Relaxed structures: P63/mmc PdTe(10-10) on P4mm PbTiO3(100)

2 cells of PdTe(10-10) on 3 of PbTiO3(100), with [1-210] along [001]; the film is strained by +2.4% and −0.9% in the plane and −0.8% along its normal. The learned potential PET-MAD placed the film on the substrate, for up to three pairs of terminations. DFT then relaxed up to 6 Å on each side of the interface, with the rest of the substrate held and the rest of the film rigid, and the same atoms of each slab alone.

The interface (45 O, 15 Pb, 16 Pd, 16 Te and 15 Ti atoms), relaxed in r2SCAN+rVV10:
107
Lattice="0 4.1329 0 -11.686 0 0 0 0 48" pbc="T T F"
O -9.741 2.581 7.39
O -5.845 2.581 7.39
O -1.95 2.581 7.39
Pb -11.676 3.959 7.402
Pb -7.781 3.959 7.402
Pb -3.886 3.959 7.402
Ti -9.734 2.214 9.238
Ti -5.839 2.214 9.238
Ti -1.944 2.214 9.238
O -9.745 0.439 9.251
O -5.849 0.439 9.251
O -1.954 0.439 9.251
O -7.793 2.579 9.27
O -3.898 2.579 9.27
O -0.002 2.579 9.27
O -9.742 2.558 11.242
O -5.847 2.558 11.242
O -1.951 2.558 11.242
Pb -11.678 4.118 11.266
Pb -7.783 4.118 11.266
Pb -3.887 4.118 11.266
O -9.738 0.443 13.176
O -5.843 0.443 13.176
O -1.948 0.443 13.176
Ti -9.738 2.231 13.176
Ti -5.843 2.231 13.176
Ti -1.948 2.231 13.176
O -7.791 2.542 13.176
O -3.895 2.542 13.176
O 0 2.542 13.176
Pb -7.791 0.016 15.124
Pb -3.895 0.016 15.124
Pb 0 0.016 15.124
O -9.738 2.542 15.124
O -5.843 2.542 15.124
O -1.948 2.542 15.124
O -9.738 0.443 17.072
O -5.843 0.443 17.072
O -1.948 0.443 17.072
Ti -9.738 2.231 17.072
Ti -5.843 2.231 17.072
Ti -1.948 2.231 17.072
O -7.791 2.542 17.072
O -3.895 2.542 17.072
O 0 2.542 17.072
Pb -7.791 0.016 19.019
Pb -3.895 0.016 19.019
Pb 0 0.016 19.019
O -9.738 2.542 19.019
O -5.843 2.542 19.019
O -1.948 2.542 19.019
O -1.948 0.454 20.946
Ti -9.752 2.229 20.937
Ti -5.829 2.228 20.937
Ti -1.948 2.219 20.933
O -9.725 0.457 20.971
O -5.856 0.457 20.97
O -11.679 2.534 20.96
O -3.903 2.534 20.96
O -7.791 2.555 20.966
Pb -7.792 0.056 22.947
O -9.709 2.526 22.927
O -5.873 2.524 22.928
O -1.949 2.503 22.904
Pb -11.668 0.082 23.086
Pb -3.913 0.084 23.092
Ti -1.945 2.231 24.709
O -9.749 0.468 24.815
O -5.833 0.468 24.818
O -1.948 0.458 24.828
Ti -9.694 2.225 24.76
Ti -5.892 2.226 24.759
O -3.879 2.513 24.847
O -0.018 2.512 24.844
O -7.791 2.503 24.952
Te -10.619 2.556 27.68
Te -4.894 2.557 27.671
Pd -6.293 0.486 28.843
Pd -3.409 0.498 28.766
Pd -0.423 0.497 28.773
Pd -9.218 0.486 28.851
Te -7.756 2.548 29.831
Te -1.916 2.554 29.784
Te -10.707 0.473 31.181
Te -4.81 0.473 31.176
Pd -9.22 2.539 32.275
Pd -6.297 2.539 32.27
Pd -3.362 2.538 32.27
Pd -0.47 2.538 32.271
Te -7.759 0.471 33.477
Te -1.916 0.471 33.477
Te -10.681 2.538 34.672
Te -4.838 2.538 34.672
Pd -9.243 0.471 35.857
Pd -6.292 0.471 35.859
Pd -3.4 0.471 35.857
Pd -0.449 0.471 35.859
Te -7.769 2.537 36.981
Te -1.926 2.537 36.981
Te -10.692 0.472 38.352
Te -4.849 0.472 38.352
Pd -9.203 2.534 39.35
Pd -6.34 2.54 39.35
Pd -3.36 2.534 39.35
Pd -0.497 2.54 39.35
Te -7.768 0.472 40.546
Te -1.925 0.472 40.546

The strained slab of P63/mmc PdTe(10-10) alone (16 Pd and 16 Te atoms), relaxed in r2SCAN+rVV10:
32
Lattice="0 4.1329 0 -11.686 0 0 0 0 26.88" pbc="T T F"
Te -10.677 2.499 7.008
Te -4.834 2.499 7.008
Pd -9.237 0.433 8.181
Pd -6.274 0.432 8.181
Pd -3.394 0.433 8.181
Pd -0.431 0.432 8.181
Te -7.756 2.499 9.171
Te -1.913 2.499 9.171
Te -10.676 0.433 10.544
Te -4.833 0.433 10.544
Pd -9.211 2.499 11.637
Pd -6.298 2.499 11.635
Pd -3.368 2.499 11.637
Pd -0.455 2.499 11.635
Te -7.753 0.433 12.843
Te -1.91 0.433 12.843
Te -10.675 2.499 14.037
Te -4.832 2.499 14.037
Pd -9.236 0.433 15.223
Pd -6.285 0.433 15.225
Pd -3.393 0.433 15.223
Pd -0.443 0.433 15.225
Te -7.762 2.499 16.346
Te -1.919 2.499 16.346
Te -10.686 0.434 17.718
Te -4.843 0.434 17.718
Pd -9.197 2.496 18.715
Pd -6.333 2.502 18.715
Pd -3.353 2.496 18.715
Pd -0.49 2.502 18.715
Te -7.762 0.434 19.912
Te -1.919 0.434 19.912

The interface (45 O, 15 Pb, 16 Pd, 16 Te and 15 Ti atoms), relaxed in r2SCAN+rVV10:
107
Lattice="0 4.1329 0 -11.686 0 0 0 0 48" pbc="T T F"
O -11.683 2.51 7.298
O -7.788 2.51 7.298
O -3.892 2.51 7.298
O -9.738 0.468 7.409
O -5.842 0.468 7.409
O -1.947 0.468 7.409
Ti -9.741 2.236 7.487
Ti -5.845 2.236 7.487
Ti -1.95 2.236 7.487
Pb -7.791 0.076 9.152
Pb -3.896 0.076 9.152
Pb 0 0.076 9.152
O -9.738 2.512 9.297
O -5.843 2.512 9.297
O -1.948 2.512 9.297
O -9.74 0.462 11.262
O -5.844 0.462 11.262
O -1.949 0.462 11.262
Ti -9.745 2.227 11.282
Ti -5.849 2.227 11.282
Ti -1.954 2.227 11.282
O -7.79 2.549 11.259
O -3.894 2.549 11.259
O 0.001 2.549 11.259
Pb -7.791 0.016 13.196
Pb -3.895 0.016 13.196
Pb 0 0.016 13.196
O -9.738 2.542 13.196
O -5.843 2.542 13.196
O -1.948 2.542 13.196
O -9.738 0.443 15.143
O -5.843 0.443 15.143
O -1.948 0.443 15.143
Ti -9.738 2.231 15.143
Ti -5.843 2.231 15.143
Ti -1.948 2.231 15.143
O -7.791 2.542 15.143
O -3.895 2.542 15.143
O 0 2.542 15.143
Pb -7.791 0.016 17.091
Pb -3.895 0.016 17.091
Pb 0 0.016 17.091
O -9.738 2.542 17.091
O -5.843 2.542 17.091
O -1.948 2.542 17.091
O -9.738 0.443 19.039
O -5.843 0.443 19.039
O -1.948 0.443 19.039
Ti -9.738 2.231 19.039
Ti -5.843 2.231 19.039
Ti -1.948 2.231 19.039
O -7.791 2.542 19.039
O -3.895 2.542 19.039
O 0 2.542 19.039
O -9.741 2.549 20.975
O -5.84 2.549 20.974
O -1.948 2.552 20.981
Pb -7.79 4.12 20.955
Pb -3.891 4.125 20.962
Pb -0.004 4.125 20.961
O -7.791 2.549 22.93
O -3.892 2.573 22.948
O -0.003 2.572 22.947
O -9.753 0.423 22.962
O -5.829 0.423 22.962
O -1.948 0.443 22.979
Ti -9.742 2.205 22.966
Ti -5.839 2.205 22.966
Ti -1.947 2.221 22.979
O -9.747 2.558 24.823
O -5.834 2.558 24.823
O -1.948 2.601 24.845
Pb -7.79 3.936 24.823
Pb -11.637 3.975 24.839
Pb -3.942 3.975 24.84
Te -1.937 1.848 27.634
Te -7.779 1.875 27.764
Pd -3.37 3.921 28.796
Pd -0.503 3.922 28.796
Pd -9.238 3.93 28.892
Pd -6.321 3.93 28.891
Te -10.731 1.856 29.848
Te -4.829 1.855 29.848
Te -7.779 3.914 31.241
Te -1.937 3.934 31.189
Pd -9.252 1.853 32.314
Pd -6.308 1.853 32.315
Pd -3.401 1.862 32.293
Pd -0.472 1.862 32.294
Te -10.701 3.922 33.516
Te -4.859 3.922 33.516
Te -7.78 1.856 34.711
Te -1.937 1.856 34.711
Pd -9.234 3.922 35.898
Pd -6.342 3.922 35.896
Pd -3.391 3.922 35.898
Pd -0.499 3.922 35.896
Te -10.711 1.855 37.02
Te -4.868 1.855 37.02
Te -7.791 3.923 38.391
Te -1.948 3.923 38.391
Pd -9.282 1.858 39.389
Pd -6.302 1.852 39.389
Pd -3.439 1.858 39.389
Pd -0.459 1.852 39.389
Te -10.71 3.924 40.585
Te -4.867 3.924 40.585
